Relaxed structures from a DFT study of interstitial H in a stack of amorphous ZrO2 between Pt(111) electrodes

They can include metastable forms and reference structures, such as a clean host or a free molecule. Learned potentials proposed many of the starting structures, and made any amorphous part.

A periodic cell (HO90Pt75Zr45), relaxed in r2SCAN:
211
Lattice="10.0476 0 0 0.3865 10.0402 0 0.5247 0.1948 28.5587" pbc="T T T"
Pt 5.516 2.529 0.035
Pt 8.242 3.189 0.038
Pt 0.837 3.822 0.012
Pt 6.262 5.225 0.023
Pt 4.37 7.18 0.024
Pt 3.573 4.525 0.068
Pt 8.996 5.812 0.124
Pt 5.155 9.89 0.101
Pt 7.037 7.883 0.221
Pt 1.698 0.696 2.227
Pt 1.31 8.084 2.187
Pt 9.042 0.03 2.275
Pt 4.336 1.434 2.298
Pt 7.09 2.085 2.321
Pt 9.779 2.711 2.345
Pt 2.42 3.403 2.332
Pt 5.153 4.1 2.329
Pt 3.199 6.081 2.31
Pt 4.013 8.765 2.341
Pt 7.84 4.748 2.388
Pt 0.546 5.412 2.375
Pt 5.914 6.757 2.41
Pt 8.661 7.411 2.402
Pt 6.731 9.499 2.365
Pt 2.823 7.65 4.535
Pt 3.205 0.274 4.578
Pt 5.936 0.977 4.565
Pt 8.632 1.601 4.584
Pt 1.283 2.263 4.552
Pt 3.985 2.976 4.569
Pt 6.702 3.634 4.605
Pt 9.424 4.309 4.603
Pt 2.072 4.978 4.634
Pt 4.771 5.659 4.598
Pt 5.574 8.338 4.59
Pt 8.291 9.003 4.615
Pt 0.914 9.628 4.588
Pt 7.522 6.316 4.664
Pt 10.208 7.003 4.66
Pt 2.818 1.82 6.809
Pt 5.549 2.523 6.823
Pt 8.265 3.181 6.842
Pt 0.939 3.834 6.841
Pt 4.386 7.246 6.791
Pt 7.101 7.891 6.847
Pt 5.172 9.919 6.782
Pt 7.514 0.537 6.903
Pt 10.183 1.16 6.853
Pt 3.629 4.538 6.876
Pt 6.329 5.183 6.851
Pt 9.066 5.838 6.948
Pt 1.697 6.556 6.909
Pt 2.389 9.202 6.895
Pt 9.738 8.526 7.029
Pt 4.394 1.421 9.117
Pt 9.781 2.723 9.129
Pt 3.286 6.15 9.129
Pt 5.927 6.761 9.083
Pt 4.005 8.844 9.068
Pt 6.667 9.452 9.118
Pt 2.495 3.358 9.175
Pt 5.181 4.051 9.187
Pt 7.841 4.675 9.167
Pt 0.532 5.365 9.16
Pt 8.981 0.113 9.295
Pt 1.686 0.779 9.271
Pt 7.053 2.064 9.257
Pt 8.538 7.379 9.297
Pt 1.258 8.151 9.263
O 0.971 5.092 11.161
O 3.605 6.573 11.246
H 6.772 3.74 11.317
O 0.966 7.955 11.305
O 9.276 0.33 11.413
O 8.083 6.883 11.374
Zr 2.939 4.592 11.673
Zr 5.77 6.465 11.736
O 4.065 10.03 11.718
Zr 1.138 1.578 11.852
Zr 9.2 4.965 11.932
Zr 2.874 8.404 12.028
O 7.364 3.767 12.101
Zr 7.86 1.578 12.348
O 4.928 4.66 12.275
Zr 9.239 8.424 12.28
O 9.675 2.87 12.363
O 7.384 9.633 12.352
O 2.639 2.757 12.563
O 1.703 9.964 12.879
O 5.064 7.959 12.965
Zr 5.079 0.152 13.11
O 5.911 1.987 13.125
O 9.734 6.166 13.349
O 6.678 5.998 13.472
O 2.342 5.119 13.559
O 2.399 7.79 13.871
Zr 6.058 4.009 13.963
O 8.322 1.148 14.189
O 9.622 8.615 14.215
O 3.584 0.197 14.612
O 1.158 1.775 14.568
Zr 2.407 3.355 14.66
Zr 1.153 6.393 14.836
Zr 5.751 7.336 14.897
O 4.443 3.381 15.021
O 7.842 3.865 15.043
O 6.368 9.446 15.007
Zr 1.945 9.713 14.97
O 0.598 4.144 15.303
Zr 9.364 2.401 15.484
O 5.665 5.435 15.716
O 7.549 7.306 15.721
Zr 8.413 9.363 15.727
O 9.955 0.352 16.088
O 1.487 8.014 16.126
O 2.521 5.59 16.242
O 4.542 7.895 16.456
Zr 4.96 10.043 16.548
Zr 7.676 5.419 16.597
O 2.619 3.111 16.846
O 9.64 5.895 16.82
O 7.754 1.161 16.895
O 2.641 0.162 17.116
Zr 4.579 4.109 17.066
O 4.868 1.809 17.378
O 9.786 2.747 17.437
O 6.552 3.873 17.533
Zr 1.028 4.444 17.498
O 8.97 8.692 17.53
Zr 2.75 7.412 17.606
Zr 9.623 0.462 18.141
O 6.175 9.34 18.053
O 4.308 5.833 18.266
O 7.535 6.407 18.423
O 1.463 6.226 18.514
Zr 2.809 1.849 18.605
Zr 6.685 1.951 18.599
Zr 9.675 7.208 18.794
O 1.069 8.72 18.793
Zr 5.646 7.668 19.002
O 4.347 3.286 19.19
O 1.77 3.583 19.197
O 1.094 1.048 19.306
O 3.701 8.146 19.296
O 8.201 0.646 19.54
O 9.631 5.18 19.691
O 7.471 3.246 19.931
Zr 7.677 5.094 20.249
O 3.358 0.755 20.292
O 5.87 1.192 20.304
Zr 4.175 4.977 20.273
O 5.887 5.982 20.271
O 8.634 7.93 20.526
Zr 2.127 9.36 20.515
O 6.016 8.522 20.891
Zr 0.929 4.124 21.033
O 2.435 5.479 21.009
Zr 7.565 9.813 21.101
O 1.044 7.647 21.276
Zr 4.411 1.762 21.694
O 2.251 2.739 21.761
O 0.656 0.27 21.915
O 4.919 3.738 21.871
O 3.332 8.703 22.137
O 8.141 5.569 22.159
O 4.423 6.411 22.168
O 9.742 3.062 22.319
Zr 9.4 7.299 22.435
O 5.924 0.562 22.683
O 10.599 5.484 22.684
Zr 2.373 6.746 22.694
Zr 5.144 8.305 22.77
O 8.177 8.927 23.018
Zr 1.131 1.662 23.123
O 3.344 1.358 23.517
Zr 5.097 5.022 23.528
Zr 9.007 4.324 23.774
O 2.971 4.962 23.804
O 0.981 7.86 23.857
O 6.879 4.027 24.011
O 5.999 6.813 24.079
O 8.926 1.267 24.197
O 9.014 6.239 24.537
O 3.574 7.538 24.515
Zr 7.109 0.199 24.617
O 5.417 9.35 24.627
O 0.881 3.32 24.828
O 1.395 0.53 25.127
O 5.744 1.732 25.349
Zr 3.765 0.904 25.386
O 4.715 4.559 25.536
Zr 1.876 8.395 25.521
Zr 2.558 4.421 25.668
O 8.58 3.568 25.827
Zr 5.307 7.623 25.822
O 7.306 8.469 25.841
Zr 9.773 1.808 25.949
Zr 6.52 3.579 25.997
Zr 8.577 6.987 26.259
O 3.144 2.531 26.415
O 2.094 6.312 26.375
O 8.057 0.817 26.483
O 6.811 5.812 26.522
O 10.113 8.374 26.496
O 3.666 9.168 26.471
Pt 7.94 0.709 28.514
Pt 0.634 1.371 28.546
Pt 3.333 2.098 28.458
Pt 2.162 6.618 28.453
Pt 10.315 8.705 28.537
Pt 3.034 9.392 28.47

A periodic cell (HO90Pt75Zr45), relaxed in r2SCAN:
211
Lattice="10.0476 0 0 0.3865 10.0402 0 0.5247 0.1948 28.5587" pbc="T T T"
Pt 5.534 2.536 0.038
Pt 8.261 3.198 0.039
Pt 0.855 3.832 0.008
Pt 6.274 5.232 0.021
Pt 4.388 7.189 0.031
Pt 3.589 4.535 0.069
Pt 9.012 5.821 0.118
Pt 5.177 9.895 0.112
Pt 7.054 7.893 0.218
Pt 1.72 0.707 2.226
Pt 1.333 8.096 2.183
Pt 9.055 0.042 2.266
Pt 4.358 1.441 2.3
Pt 7.107 2.087 2.325
Pt 9.796 2.719 2.342
Pt 2.441 3.414 2.325
Pt 5.179 4.114 2.328
Pt 3.218 6.092 2.324
Pt 7.86 4.759 2.38
Pt 0.565 5.423 2.366
Pt 5.932 6.772 2.42
Pt 8.679 7.425 2.391
Pt 4.031 8.771 2.358
Pt 6.742 9.498 2.383
Pt 1.309 2.274 4.543
Pt 3.232 0.283 4.589
Pt 5.951 0.986 4.579
Pt 8.655 1.612 4.585
Pt 4.009 2.988 4.555
Pt 6.733 3.648 4.599
Pt 9.443 4.322 4.6
Pt 2.09 4.983 4.635
Pt 4.791 5.665 4.607
Pt 10.237 7.013 4.634
Pt 2.849 7.659 4.559
Pt 5.591 8.337 4.628
Pt 8.304 9.013 4.612
Pt 0.941 9.644 4.566
Pt 7.546 6.334 4.659
Pt 0.178 1.178 6.838
Pt 2.861 1.84 6.805
Pt 5.579 2.531 6.809
Pt 0.958 3.84 6.831
Pt 6.365 5.22 6.845
Pt 4.418 7.241 6.841
Pt 5.193 9.916 6.817
Pt 7.528 0.548 6.897
Pt 8.278 3.192 6.853
Pt 3.65 4.559 6.874
Pt 9.09 5.855 6.929
Pt 1.726 6.562 6.909
Pt 7.135 7.905 6.88
Pt 2.451 9.216 6.909
Pt 9.797 8.561 6.955
Pt 4.419 1.425 9.131
Pt 9.816 2.758 9.108
Pt 5.227 4.056 9.099
Pt 0.582 5.373 9.135
Pt 9.02 0.15 9.221
Pt 2.539 3.382 9.155
Pt 7.864 4.699 9.184
Pt 3.357 6.179 9.188
Pt 5.977 6.751 9.163
Pt 8.627 7.408 9.23
Pt 1.316 8.163 9.208
Pt 4.056 8.853 9.156
Pt 6.693 9.471 9.169
Pt 1.726 0.805 9.282
Pt 7.083 2.082 9.295
O 0.94 5.122 11.135
O 1 7.938 11.239
O 9.21 0.442 11.303
O 3.562 6.562 11.281
H 5.47 4.111 11.379
O 8.453 7.026 11.447
Zr 2.866 4.664 11.699
Zr 6.421 7.476 11.672
O 3.274 0.222 11.946
Zr 1.219 1.472 12.009
Zr 9.158 4.979 11.978
Zr 2.851 8.357 12.047
O 4.874 4.245 12.141
Zr 7.868 1.825 12.209
O 9.764 2.86 12.234
O 7.485 3.844 12.326
O 7.255 9.27 12.263
Zr 9.47 8.703 12.356
O 2.61 2.79 12.587
O 4.93 8.236 12.97
O 1.338 9.75 12.95
O 5.976 1.955 13.097
Zr 4.882 0.296 13.198
O 6.42 6.155 13.229
O 2.404 5.108 13.625
O 9.709 5.866 13.569
Zr 6.088 4.086 13.884
O 2.389 7.754 13.912
O 8.374 1.065 13.992
O 9.552 8.418 14.316
O 1.118 1.708 14.428
O 3.487 0.384 14.682
Zr 2.426 3.28 14.653
Zr 5.629 7.359 14.827
Zr 1.138 6.328 14.884
O 4.468 3.358 14.989
O 6.275 9.496 14.986
Zr 1.901 9.638 15.032
O 7.813 3.845 15.106
O 0.625 4.037 15.335
Zr 9.314 2.346 15.421
O 5.644 5.443 15.619
O 7.417 7.317 15.712
Zr 8.337 9.313 15.725
O 9.909 0.313 16.034
O 1.45 7.969 16.179
O 2.53 5.526 16.296
O 4.364 7.93 16.291
Zr 7.628 5.434 16.574
Zr 4.916 10.026 16.575
O 7.718 1.143 16.825
O 2.623 3.052 16.842
O 9.612 5.842 16.799
Zr 4.541 4.109 17.021
O 2.588 0.147 17.157
O 4.858 1.776 17.409
O 9.791 2.64 17.398
O 6.502 3.892 17.521
Zr 0.997 4.379 17.485
O 8.956 8.664 17.509
Zr 2.743 7.376 17.639
O 6.16 9.226 17.971
Zr 9.632 0.437 18.11
O 4.361 5.872 18.25
O 7.534 6.385 18.436
O 1.437 6.181 18.505
Zr 2.784 1.831 18.621
Zr 6.694 1.959 18.563
Zr 9.665 7.182 18.784
O 1.06 8.688 18.8
Zr 5.664 7.639 19.062
O 4.298 3.307 19.169
O 1.713 3.54 19.192
O 1.069 1.015 19.326
O 3.71 8.134 19.308
O 8.195 0.63 19.488
O 9.627 5.173 19.709
O 7.48 3.228 19.908
O 3.353 0.744 20.3
O 5.867 1.175 20.255
Zr 4.182 4.972 20.27
Zr 7.686 5.071 20.261
O 5.902 5.963 20.31
O 8.634 7.935 20.52
Zr 2.115 9.347 20.523
O 6.025 8.534 20.912
Zr 0.933 4.117 21.04
O 2.442 5.471 20.998
Zr 7.583 9.829 21.094
O 1.043 7.635 21.284
Zr 4.427 1.758 21.683
O 2.256 2.736 21.761
O 0.652 0.26 21.928
O 4.928 3.735 21.859
O 3.328 8.692 22.136
O 8.15 5.564 22.165
O 4.424 6.407 22.174
O 9.745 3.058 22.322
Zr 9.401 7.298 22.439
O 5.974 0.621 22.671
O 10.608 5.479 22.691
Zr 2.375 6.736 22.699
Zr 5.137 8.292 22.78
O 8.188 8.934 23.011
Zr 1.14 1.656 23.127
O 3.363 1.347 23.502
Zr 5.111 5.016 23.529
Zr 9.02 4.323 23.784
O 2.984 4.957 23.806
O 0.992 7.854 23.863
O 6.892 4.023 24.013
O 6.009 6.808 24.079
O 8.95 1.268 24.198
O 9.02 6.242 24.538
O 3.592 7.546 24.51
Zr 7.129 0.213 24.61
O 5.438 9.356 24.606
O 0.893 3.321 24.829
O 1.417 0.531 25.125
Zr 3.78 0.906 25.378
O 5.757 1.734 25.352
O 4.729 4.558 25.535
Zr 1.896 8.397 25.522
Zr 2.573 4.421 25.674
O 8.592 3.572 25.833
Zr 5.331 7.63 25.825
O 7.319 8.479 25.835
Zr 9.789 1.812 25.956
Zr 6.531 3.581 26.004
Zr 8.591 6.997 26.261
O 3.161 2.531 26.409
O 2.119 6.319 26.373
O 8.068 0.825 26.482
O 6.819 5.827 26.52
O 10.129 8.384 26.49
O 3.695 9.171 26.467
Pt 7.965 0.718 28.519
Pt 0.656 1.38 28.54
Pt 3.352 2.103 28.459
Pt 2.177 6.63 28.454
Pt 10.334 8.714 28.529
Pt 3.055 9.401 28.468

A periodic cell (O90Pt75Zr45), relaxed in r2SCAN:
210
Lattice="10.0476 0 0 0.3865 10.0402 0 0.5247 0.1948 28.5587" pbc="T T T"
Pt 5.531 2.546 0.043
Pt 8.256 3.207 0.044
Pt 0.852 3.839 0.025
Pt 6.273 5.24 0.031
Pt 4.385 7.195 0.037
Pt 3.588 4.542 0.076
Pt 9.01 5.83 0.131
Pt 5.175 9.902 0.118
Pt 7.052 7.899 0.226
Pt 1.715 0.708 2.223
Pt 1.326 8.096 2.188
Pt 9.049 0.042 2.268
Pt 4.353 1.445 2.303
Pt 7.101 2.09 2.33
Pt 9.791 2.72 2.347
Pt 2.439 3.416 2.333
Pt 5.172 4.117 2.341
Pt 3.213 6.094 2.33
Pt 7.854 4.76 2.391
Pt 0.56 5.423 2.38
Pt 5.926 6.774 2.428
Pt 8.671 7.426 2.403
Pt 4.025 8.775 2.357
Pt 6.736 9.503 2.39
Pt 1.303 2.272 4.545
Pt 3.225 0.285 4.587
Pt 5.945 0.994 4.588
Pt 8.65 1.611 4.587
Pt 4.005 2.987 4.567
Pt 6.727 3.646 4.614
Pt 9.441 4.318 4.609
Pt 2.095 4.98 4.649
Pt 4.788 5.662 4.622
Pt 10.23 7.007 4.646
Pt 2.844 7.66 4.558
Pt 5.586 8.342 4.627
Pt 8.297 9.01 4.62
Pt 0.932 9.642 4.566
Pt 7.535 6.326 4.671
Pt 0.173 1.171 6.841
Pt 2.858 1.837 6.805
Pt 5.572 2.541 6.837
Pt 0.96 3.836 6.838
Pt 4.419 7.241 6.835
Pt 5.194 9.921 6.813
Pt 7.525 0.544 6.896
Pt 8.284 3.186 6.857
Pt 3.659 4.556 6.905
Pt 6.36 5.203 6.868
Pt 9.09 5.847 6.941
Pt 1.725 6.559 6.912
Pt 7.131 7.897 6.883
Pt 2.444 9.212 6.899
Pt 9.789 8.554 6.963
Pt 4.426 1.418 9.138
Pt 9.828 2.75 9.116
Pt 0.614 5.361 9.149
Pt 4.061 8.85 9.127
Pt 9.029 0.137 9.227
Pt 2.55 3.369 9.152
Pt 5.237 4.053 9.196
Pt 7.875 4.684 9.186
Pt 3.359 6.177 9.181
Pt 5.977 6.743 9.151
Pt 8.63 7.386 9.238
Pt 1.314 8.154 9.205
Pt 6.703 9.463 9.163
Pt 1.731 0.797 9.26
Pt 7.091 2.075 9.277
O 0.998 5.111 11.125
O 3.554 6.591 11.234
O 0.996 7.941 11.224
O 9.199 0.419 11.302
O 8.46 7.014 11.386
Zr 3.007 4.624 11.725
Zr 6.403 7.43 11.685
O 3.268 0.178 11.916
Zr 9.216 4.981 11.96
Zr 1.232 1.461 12.059
O 9.805 2.854 12.149
Zr 2.836 8.328 12.073
Zr 7.868 1.838 12.188
O 4.883 4.403 12.204
O 7.238 9.228 12.248
O 7.554 3.842 12.349
Zr 9.45 8.68 12.354
O 2.667 2.745 12.587
O 5.944 1.948 13
O 4.919 8.207 12.975
O 1.325 9.721 12.963
Zr 4.876 0.281 13.179
O 6.532 6.202 13.257
O 9.732 5.926 13.535
O 2.386 5.079 13.63
Zr 6.021 4.098 13.758
O 2.388 7.736 13.932
O 8.357 1.117 13.974
O 9.504 8.454 14.315
O 1.101 1.712 14.384
Zr 2.436 3.267 14.647
O 3.471 0.369 14.662
Zr 5.63 7.354 14.834
Zr 1.145 6.3 14.89
O 4.472 3.317 14.999
O 6.267 9.509 14.973
Zr 1.884 9.631 15.042
O 7.844 3.864 15.13
O 0.629 4.038 15.337
Zr 9.287 2.374 15.426
O 5.619 5.437 15.586
O 7.398 7.329 15.749
Zr 8.316 9.323 15.739
O 9.898 0.323 16.03
O 1.437 7.958 16.182
O 2.541 5.518 16.307
O 4.367 7.935 16.305
Zr 7.618 5.413 16.54
Zr 4.905 10.03 16.561
O 7.709 1.158 16.827
O 2.614 3.045 16.84
O 9.608 5.842 16.801
Zr 4.54 4.102 16.99
O 2.575 0.15 17.141
O 4.847 1.773 17.413
O 9.791 2.644 17.408
O 6.491 3.898 17.519
Zr 0.994 4.376 17.487
O 8.951 8.676 17.517
Zr 2.742 7.373 17.639
O 6.155 9.237 17.963
Zr 9.634 0.446 18.11
O 4.364 5.872 18.247
O 7.538 6.381 18.437
O 1.435 6.18 18.506
Zr 2.788 1.836 18.617
Zr 6.684 1.967 18.561
Zr 9.66 7.177 18.761
O 1.057 8.689 18.801
Zr 5.668 7.631 19.037
O 4.307 3.295 19.18
O 1.727 3.547 19.195
O 1.074 1.017 19.327
O 3.709 8.132 19.307
O 8.193 0.638 19.486
O 9.632 5.171 19.714
O 7.475 3.236 19.903
O 3.357 0.74 20.296
O 5.872 1.18 20.263
Zr 4.182 4.971 20.255
Zr 7.684 5.079 20.25
O 5.897 5.966 20.309
O 8.647 7.939 20.519
Zr 2.121 9.348 20.515
O 6.032 8.528 20.894
Zr 0.935 4.124 21.037
O 2.448 5.47 21.007
Zr 7.584 9.824 21.083
O 1.057 7.64 21.292
Zr 4.424 1.761 21.675
O 2.258 2.733 21.756
O 0.657 0.26 21.928
O 4.928 3.738 21.862
O 3.338 8.704 22.144
O 8.151 5.569 22.163
O 4.426 6.417 22.178
O 9.751 3.062 22.325
Zr 9.406 7.302 22.43
O 5.952 0.591 22.667
O 10.609 5.484 22.694
Zr 2.382 6.744 22.7
Zr 5.151 8.304 22.767
O 8.186 8.934 23.01
Zr 1.144 1.659 23.119
O 3.361 1.36 23.508
Zr 5.108 5.021 23.521
Zr 9.021 4.332 23.777
O 2.984 4.958 23.805
O 0.991 7.859 23.868
O 6.892 4.029 24.013
O 6.009 6.814 24.081
O 8.94 1.267 24.199
O 9.021 6.247 24.542
O 3.585 7.54 24.525
Zr 7.123 0.207 24.609
O 5.431 9.356 24.614
O 0.894 3.324 24.834
O 1.413 0.533 25.128
O 5.756 1.736 25.348
Zr 3.777 0.91 25.377
O 4.73 4.564 25.535
Zr 1.892 8.399 25.524
Zr 2.573 4.424 25.67
O 8.592 3.574 25.834
Zr 5.321 7.629 25.82
O 7.317 8.481 25.838
Zr 9.785 1.812 25.947
Zr 6.53 3.581 25.995
Zr 8.586 6.998 26.261
O 3.163 2.536 26.416
O 2.109 6.315 26.384
O 8.065 0.828 26.486
O 6.82 5.826 26.53
O 10.127 8.382 26.501
O 3.689 9.176 26.473
Pt 7.961 0.727 28.521
Pt 0.649 1.389 28.542
Pt 3.348 2.112 28.462
Pt 2.176 6.637 28.46
Pt 10.33 8.723 28.535
Pt 3.053 9.412 28.47
